Relaxed structures from a DFT study of MeCHO adsorbed on β-Si3N4(0001) with 6.0 F and 6.0 NH per nm²

They can include metastable forms and reference structures, such as a clean host or a free molecule. Learned potentials proposed many of the starting structures, and made any amorphous part.

A slab (C2F9H31N60OSi45), relaxed in r2SCAN+rVV10 with the first 60 atoms held:
148
Lattice="13.1581 0 0 -6.5791 11.3953 0 0 0 29" pbc="T T F"
H 10.907 0.976 5
H 6.859 1.361 5
H 1.971 1.461 5
H 4.328 4.775 5
H 0.28 5.159 5
H 8.55 5.26 5
H -2.251 8.573 5
H 6.859 8.957 5
H 1.971 9.058 5
H 4.546 1.866 5.36
H -0.657 2.727 5.36
H 9.268 3.005 5.359
H -2.033 5.664 5.36
H 5.922 6.525 5.36
H 2.689 6.803 5.359
H 4.546 9.463 5.36
H -0.657 10.323 5.36
H -3.89 10.602 5.359
N 8.772 0 6.197
Si 10.487 0.212 6.197
Si 7.731 1.379 6.197
Si 1.52 2.207 6.197
N -0.203 2.392 6.197
N 4.609 2.426 6.197
N 8.752 2.779 6.197
N 2.193 3.798 6.197
Si 3.908 4.011 6.197
Si 1.152 5.177 6.197
Si 8.099 6.006 6.197
N -1.97 6.225 6.197
N 6.376 6.191 6.197
N 2.173 6.577 6.197
N -4.386 7.597 6.197
Si -2.672 7.809 6.197
Si 7.731 8.975 6.197
Si 1.52 9.804 6.197
N -0.203 9.989 6.197
N 4.609 10.023 6.197
N -4.406 10.375 6.197
N 4.386 0 7.649
N 10.985 1.02 7.649
N 1.97 1.372 7.649
N 6.782 1.406 7.649
Si 5.059 1.591 7.649
Si -1.152 2.42 7.649
Si 9.251 3.586 7.649
N -2.193 3.799 7.649
N 4.406 4.818 7.649
N 0.203 5.205 7.649
N 8.549 5.171 7.649
Si -1.52 5.389 7.649
Si 5.427 6.218 7.649
Si 2.672 7.384 7.649
N 4.386 7.597 7.649
N -2.173 8.617 7.649
N 1.97 8.969 7.649
N 6.782 9.003 7.649
Si 5.059 9.188 7.649
Si -1.152 10.017 7.649
Si -3.908 11.183 7.649
N 8.77 -0.001 9.106
Si 10.487 0.201 9.092
Si 7.737 1.386 9.095
Si 1.51 2.21 9.094
N -0.218 2.386 9.102
N 4.623 2.416 9.102
N 8.756 2.794 9.102
N 2.195 3.798 9.106
Si 3.912 3.998 9.094
Si 1.162 5.184 9.092
Si 8.088 6.012 9.091
N -1.957 6.215 9.102
N 6.359 6.186 9.106
N 2.178 6.593 9.106
N -4.386 7.599 9.106
Si -2.668 7.8 9.094
Si 7.739 8.984 9.093
Si 1.506 9.806 9.094
N -0.219 9.982 9.102
N 4.62 10.011 9.105
N -4.405 10.392 9.102
N 10.95 1.025 10.536
N 1.986 1.395 10.541
N 6.795 1.385 10.543
N 4.378 4.815 10.544
N 0.217 5.171 10.536
N 8.573 5.199 10.535
N -2.2 8.619 10.542
N 1.979 8.994 10.545
N 6.796 8.977 10.542
N 4.386 0 10.647
Si 5.075 1.587 10.57
Si -1.165 2.405 10.565
Si 9.248 3.606 10.563
Si -1.499 5.384 10.564
Si 5.414 6.201 10.573
Si 2.661 7.403 10.574
Si 5.078 9.185 10.572
Si -1.163 10.006 10.57
Si -3.911 11.2 10.566
N -2.191 3.799 10.659
N 4.384 7.596 10.675
N -0.151 2.361 11.941
N 8.708 2.75 11.938
N 6.438 6.153 11.946
N -1.971 6.284 11.94
N 2.11 6.54 11.948
N 4.608 10.095 11.947
N -4.449 10.339 11.945
Si 10.46 0.229 11.981
Si 7.735 1.368 11.985
Si 1.534 2.216 11.985
N 4.593 2.474 11.953
Si 3.887 4.009 11.986
Si 1.15 5.146 11.982
Si 8.125 6.018 11.979
Si -2.688 7.815 11.982
Si 7.738 8.955 11.982
Si 1.525 9.825 11.985
N -0.157 9.982 11.953
N 8.769 0.005 12.137
N 2.191 3.794 12.139
N -4.383 7.597 12.135
H 4.512 1.884 12.778
H -0.62 2.595 12.807
H 9.141 3.041 12.805
H -1.943 5.758 12.804
H 5.972 6.391 12.813
H 2.564 6.814 12.81
H 4.619 9.566 12.809
H -0.628 10.376 12.768
H -3.932 10.595 12.78
F 10.926 1.067 13.258
F 1.993 1.405 13.278
F 6.817 1.388 13.283
F 4.345 4.859 13.258
F 0.191 5.128 13.258
F 8.621 5.2 13.258
F -2.225 8.607 13.285
F 6.782 8.934 13.261
F 2.026 9.005 13.262
O -2.057 11.389 13.906
C -2.286 11.161 15.073
H -0.738 9.706 15.332
H 3.471 0.309 15.583
C -1.54 10.175 15.898
H -2.239 9.412 16.253
H -1.148 10.674 16.789

A slab (C2F9H31N60OSi45), relaxed in r2SCAN+rVV10 with the first 60 atoms held:
148
Lattice="13.1581 0 0 -6.5791 11.3953 0 0 0 29" pbc="T T F"
H 10.907 0.976 5
H 6.859 1.361 5
H 1.971 1.461 5
H 4.328 4.775 5
H 0.28 5.159 5
H 8.55 5.26 5
H -2.251 8.573 5
H 6.859 8.957 5
H 1.971 9.058 5
H 4.546 1.866 5.36
H -0.657 2.727 5.36
H 9.268 3.005 5.359
H -2.033 5.664 5.36
H 5.922 6.525 5.36
H 2.689 6.803 5.359
H 4.546 9.463 5.36
H -0.657 10.323 5.36
H -3.89 10.602 5.359
N 8.772 0 6.197
Si 10.487 0.212 6.197
Si 7.731 1.379 6.197
Si 1.52 2.207 6.197
N -0.203 2.392 6.197
N 4.609 2.426 6.197
N 8.752 2.779 6.197
N 2.193 3.798 6.197
Si 3.908 4.011 6.197
Si 1.152 5.177 6.197
Si 8.099 6.006 6.197
N -1.97 6.225 6.197
N 6.376 6.191 6.197
N 2.173 6.577 6.197
N -4.386 7.597 6.197
Si -2.672 7.809 6.197
Si 7.731 8.975 6.197
Si 1.52 9.804 6.197
N -0.203 9.989 6.197
N 4.609 10.023 6.197
N -4.406 10.375 6.197
N 4.386 0 7.649
N 10.985 1.02 7.649
N 1.97 1.372 7.649
N 6.782 1.406 7.649
Si 5.059 1.591 7.649
Si -1.152 2.42 7.649
Si 9.251 3.586 7.649
N -2.193 3.799 7.649
N 4.406 4.818 7.649
N 0.203 5.205 7.649
N 8.549 5.171 7.649
Si -1.52 5.389 7.649
Si 5.427 6.218 7.649
Si 2.672 7.384 7.649
N 4.386 7.597 7.649
N -2.173 8.617 7.649
N 1.97 8.969 7.649
N 6.782 9.003 7.649
Si 5.059 9.188 7.649
Si -1.152 10.017 7.649
Si -3.908 11.183 7.649
N 8.77 -0.001 9.107
Si 10.487 0.201 9.092
Si 7.737 1.386 9.095
Si 1.51 2.21 9.094
N -0.218 2.386 9.102
N 4.624 2.416 9.102
N 8.756 2.794 9.102
N 2.195 3.798 9.105
Si 3.912 3.998 9.094
Si 1.162 5.184 9.092
Si 8.088 6.012 9.091
N -1.957 6.215 9.102
N 6.359 6.186 9.106
N 2.178 6.593 9.106
N -4.386 7.599 9.105
Si -2.668 7.8 9.094
Si 7.739 8.985 9.093
Si 1.506 9.806 9.094
N -0.219 9.981 9.101
N 4.62 10.011 9.106
N -4.405 10.392 9.102
N 10.95 1.025 10.536
N 1.986 1.395 10.541
N 6.795 1.386 10.543
N 4.378 4.815 10.544
N 0.217 5.171 10.536
N 8.573 5.199 10.535
N -2.201 8.619 10.541
N 1.978 8.994 10.546
N 6.796 8.977 10.542
N 4.386 0.001 10.646
Si 5.075 1.587 10.571
Si -1.165 2.405 10.565
Si 9.249 3.607 10.562
Si -1.499 5.384 10.563
Si 5.414 6.201 10.573
Si 2.661 7.404 10.574
Si 5.078 9.185 10.573
Si -1.163 10.006 10.568
Si -3.911 11.2 10.567
N -2.19 3.799 10.658
N 4.384 7.596 10.675
N -0.151 2.361 11.941
N 8.709 2.75 11.939
N 6.438 6.153 11.947
N -1.971 6.283 11.939
N 2.11 6.54 11.948
N 4.608 10.095 11.947
N -4.448 10.34 11.948
Si 10.461 0.229 11.981
Si 7.736 1.368 11.985
Si 1.535 2.215 11.985
N 4.592 2.473 11.954
Si 3.887 4.009 11.986
Si 1.15 5.146 11.981
Si 8.125 6.018 11.979
Si -2.688 7.815 11.982
Si 7.739 8.956 11.983
Si 1.524 9.826 11.985
N -0.158 9.983 11.951
N 8.769 0.005 12.137
N 2.191 3.794 12.139
N -4.383 7.597 12.135
H 4.503 1.884 12.779
H -0.62 2.594 12.807
H 9.144 3.041 12.805
H -1.942 5.758 12.804
H 5.973 6.395 12.812
H 2.567 6.812 12.81
H 4.626 9.568 12.811
H -0.635 10.384 12.76
H -3.939 10.6 12.787
F 10.925 1.066 13.258
F 1.996 1.405 13.276
F 6.821 1.388 13.285
F 4.345 4.859 13.258
F 0.191 5.129 13.258
F 8.621 5.2 13.258
F -2.223 8.604 13.285
F 6.781 8.934 13.261
F 2.02 9.006 13.265
O -2.029 11.372 13.909
H -0.533 9.642 15.094
C -2.053 11.152 15.099
H 3.824 0.325 15.744
C -1.195 10.153 15.789
H -1.835 9.423 16.294
H -0.62 10.654 16.574

A slab (C2F9H31N60OSi45), relaxed in r2SCAN+rVV10 with the first 60 atoms held:
148
Lattice="13.1581 0 0 -6.5791 11.3953 0 0 0 29" pbc="T T F"
H 10.907 0.976 5
H 6.859 1.361 5
H 1.971 1.461 5
H 4.328 4.775 5
H 0.28 5.159 5
H 8.55 5.26 5
H -2.251 8.573 5
H 6.859 8.957 5
H 1.971 9.058 5
H 4.546 1.866 5.36
H -0.657 2.727 5.36
H 9.268 3.005 5.359
H -2.033 5.664 5.36
H 5.922 6.525 5.36
H 2.689 6.803 5.359
H 4.546 9.463 5.36
H -0.657 10.323 5.36
H -3.89 10.602 5.359
N 8.772 0 6.197
Si 10.487 0.212 6.197
Si 7.731 1.379 6.197
Si 1.52 2.207 6.197
N -0.203 2.392 6.197
N 4.609 2.426 6.197
N 8.752 2.779 6.197
N 2.193 3.798 6.197
Si 3.908 4.011 6.197
Si 1.152 5.177 6.197
Si 8.099 6.006 6.197
N -1.97 6.225 6.197
N 6.376 6.191 6.197
N 2.173 6.577 6.197
N -4.386 7.597 6.197
Si -2.672 7.809 6.197
Si 7.731 8.975 6.197
Si 1.52 9.804 6.197
N -0.203 9.989 6.197
N 4.609 10.023 6.197
N -4.406 10.375 6.197
N 4.386 0 7.649
N 10.985 1.02 7.649
N 1.97 1.372 7.649
N 6.782 1.406 7.649
Si 5.059 1.591 7.649
Si -1.152 2.42 7.649
Si 9.251 3.586 7.649
N -2.193 3.799 7.649
N 4.406 4.818 7.649
N 0.203 5.205 7.649
N 8.549 5.171 7.649
Si -1.52 5.389 7.649
Si 5.427 6.218 7.649
Si 2.672 7.384 7.649
N 4.386 7.597 7.649
N -2.173 8.617 7.649
N 1.97 8.969 7.649
N 6.782 9.003 7.649
Si 5.059 9.188 7.649
Si -1.152 10.017 7.649
Si -3.908 11.183 7.649
N 8.77 -0.001 9.107
Si 10.487 0.2 9.092
Si 7.737 1.386 9.094
Si 1.51 2.209 9.094
N -0.218 2.385 9.103
N 4.623 2.417 9.101
N 8.755 2.794 9.102
N 2.194 3.798 9.106
Si 3.912 3.999 9.094
Si 1.162 5.184 9.092
Si 8.088 6.012 9.092
N -1.958 6.215 9.102
N 6.359 6.186 9.105
N 2.178 6.593 9.106
N -4.386 7.599 9.105
Si -2.669 7.8 9.094
Si 7.739 8.985 9.094
Si 1.507 9.806 9.094
N -0.219 9.982 9.101
N 4.62 10.011 9.106
N -4.405 10.393 9.102
N 10.948 1.025 10.537
N 1.986 1.395 10.541
N 6.794 1.385 10.542
N 4.378 4.817 10.543
N 0.216 5.171 10.536
N 8.572 5.199 10.535
N -2.201 8.618 10.542
N 1.981 8.995 10.545
N 6.798 8.98 10.544
N 4.386 0.001 10.646
Si 5.074 1.586 10.567
Si -1.166 2.404 10.565
Si 9.247 3.607 10.563
Si -1.5 5.383 10.563
Si 5.416 6.202 10.573
Si 2.663 7.404 10.574
Si 5.08 9.186 10.573
Si -1.164 10.005 10.568
Si -3.912 11.199 10.569
N -2.192 3.797 10.658
N 4.386 7.597 10.676
N -0.151 2.36 11.942
N 4.592 2.477 11.948
N 8.705 2.749 11.939
N 6.439 6.154 11.946
N -1.973 6.28 11.938
N 2.11 6.542 11.948
N 4.607 10.096 11.947
Si 10.459 0.229 11.981
Si 7.733 1.366 11.983
Si 1.534 2.217 11.985
Si 3.885 4.013 11.983
Si 1.149 5.148 11.981
Si 8.126 6.02 11.98
Si -2.685 7.813 11.985
Si 7.742 8.959 11.986
Si 1.523 9.824 11.985
N -0.158 9.98 11.95
N -4.443 10.341 11.952
N 8.766 0.005 12.14
N 2.19 3.796 12.137
N -4.382 7.598 12.135
H 4.49 1.885 12.767
H -0.621 2.595 12.807
H 9.143 3.039 12.804
H -1.934 5.76 12.805
H 5.975 6.407 12.81
H 2.559 6.819 12.812
H 4.63 9.57 12.812
H -0.646 10.342 12.771
H -3.915 10.589 12.786
F 10.922 1.067 13.259
F 2.001 1.414 13.278
F 6.813 1.386 13.284
F 4.345 4.856 13.259
F 0.191 5.13 13.258
F 8.62 5.199 13.257
F -2.211 8.596 13.285
F 6.778 8.932 13.259
F 2.019 9.008 13.267
O -2.096 11.281 13.901
C 4.663 0.097 15.079
H -0.002 10.537 15.201
H 3.876 0.615 15.667
C -0.684 11.117 15.821
H 6.39 0.64 16.154
H -0.951 10.563 16.725

A slab (C2F9H31N60OSi45), relaxed in r2SCAN+rVV10 with the first 60 atoms held:
148
Lattice="13.1581 0 0 -6.5791 11.3953 0 0 0 29" pbc="T T F"
H 10.907 0.976 5
H 6.859 1.361 5
H 1.971 1.461 5
H 4.328 4.775 5
H 0.28 5.159 5
H 8.55 5.26 5
H -2.251 8.573 5
H 6.859 8.957 5
H 1.971 9.058 5
H 4.546 1.866 5.36
H -0.657 2.727 5.36
H 9.268 3.005 5.359
H -2.033 5.664 5.36
H 5.922 6.525 5.36
H 2.689 6.803 5.359
H 4.546 9.463 5.36
H -0.657 10.323 5.36
H -3.89 10.602 5.359
N 8.772 0 6.197
Si 10.487 0.212 6.197
Si 7.731 1.379 6.197
Si 1.52 2.207 6.197
N -0.203 2.392 6.197
N 4.609 2.426 6.197
N 8.752 2.779 6.197
N 2.193 3.798 6.197
Si 3.908 4.011 6.197
Si 1.152 5.177 6.197
Si 8.099 6.006 6.197
N -1.97 6.225 6.197
N 6.376 6.191 6.197
N 2.173 6.577 6.197
N -4.386 7.597 6.197
Si -2.672 7.809 6.197
Si 7.731 8.975 6.197
Si 1.52 9.804 6.197
N -0.203 9.989 6.197
N 4.609 10.023 6.197
N -4.406 10.375 6.197
N 4.386 0 7.649
N 10.985 1.02 7.649
N 1.97 1.372 7.649
N 6.782 1.406 7.649
Si 5.059 1.591 7.649
Si -1.152 2.42 7.649
Si 9.251 3.586 7.649
N -2.193 3.799 7.649
N 4.406 4.818 7.649
N 0.203 5.205 7.649
N 8.549 5.171 7.649
Si -1.52 5.389 7.649
Si 5.427 6.218 7.649
Si 2.672 7.384 7.649
N 4.386 7.597 7.649
N -2.173 8.617 7.649
N 1.97 8.969 7.649
N 6.782 9.003 7.649
Si 5.059 9.188 7.649
Si -1.152 10.017 7.649
Si -3.908 11.183 7.649
N 8.774 0.002 9.109
Si 10.492 0.205 9.101
Si 7.739 1.385 9.091
Si 1.507 2.211 9.093
N -0.22 2.385 9.104
N 4.62 2.414 9.104
N 8.755 2.793 9.102
N 2.191 3.798 9.105
Si 3.908 3.999 9.092
Si 1.158 5.185 9.093
Si 8.091 6.011 9.091
N -1.956 6.215 9.104
N 6.362 6.184 9.102
N 2.175 6.593 9.104
N -4.384 7.598 9.103
Si -2.667 7.799 9.093
Si 7.74 8.982 9.091
Si 1.512 9.809 9.093
N -0.218 9.985 9.104
N 4.621 10.013 9.102
N -4.403 10.392 9.105
N 1.991 1.399 10.539
N 6.792 1.369 10.535
N 4.374 4.822 10.536
N 0.214 5.177 10.538
N 8.575 5.2 10.535
N -2.204 8.622 10.539
N 1.996 8.998 10.538
N 6.793 8.964 10.534
N 10.956 1.024 10.555
Si 5.075 1.587 10.57
Si -1.164 2.409 10.572
Si 9.244 3.605 10.565
Si -1.503 5.387 10.571
Si 5.418 6.2 10.566
Si 2.664 7.401 10.569
Si 5.075 9.175 10.56
Si -1.16 10.003 10.571
Si -3.916 11.2 10.571
N -2.195 3.8 10.662
N 4.386 7.588 10.66
N -2.194 11.394 10.675
N -0.138 2.389 11.941
N 4.613 2.498 11.947
N 8.682 2.755 11.94
N 6.437 6.153 11.942
N -1.973 6.291 11.949
N 2.11 6.546 11.946
N -0.135 9.957 11.944
N 4.597 10.071 11.929
N -4.474 10.342 11.945
Si 10.482 0.218 12.01
Si 7.73 1.36 11.975
Si 1.543 2.226 11.981
Si 3.889 4.028 11.982
Si 1.149 5.152 11.983
Si 8.124 6.017 11.979
Si -2.692 7.823 11.983
Si 7.726 8.947 11.978
Si 1.553 9.822 11.982
N 8.777 0.011 12.147
N 2.198 3.803 12.137
N -4.386 7.598 12.135
H 4.628 1.969 12.81
H -0.608 2.67 12.794
H 9.099 3.092 12.8
H -1.981 5.749 12.805
H 5.969 6.387 12.808
H 2.554 6.829 12.81
H 4.695 9.574 12.805
H -0.603 10.193 12.811
H -4.032 10.623 12.811
F 6.78 1.341 13.261
F 2.035 1.403 13.257
F 4.354 4.868 13.256
F 0.196 5.133 13.26
F 8.614 5.201 13.257
F -2.232 8.669 13.255
F 6.768 8.928 13.255
F 2.042 9.005 13.263
O 11.065 0.916 13.38
F 10.636 2.971 14.175
H 9.368 1.427 14.414
C 10.454 1.582 14.41
C 11.098 1.252 15.724
H 12.168 1.445 15.66
H 10.941 0.197 15.95
H 10.662 1.857 16.518
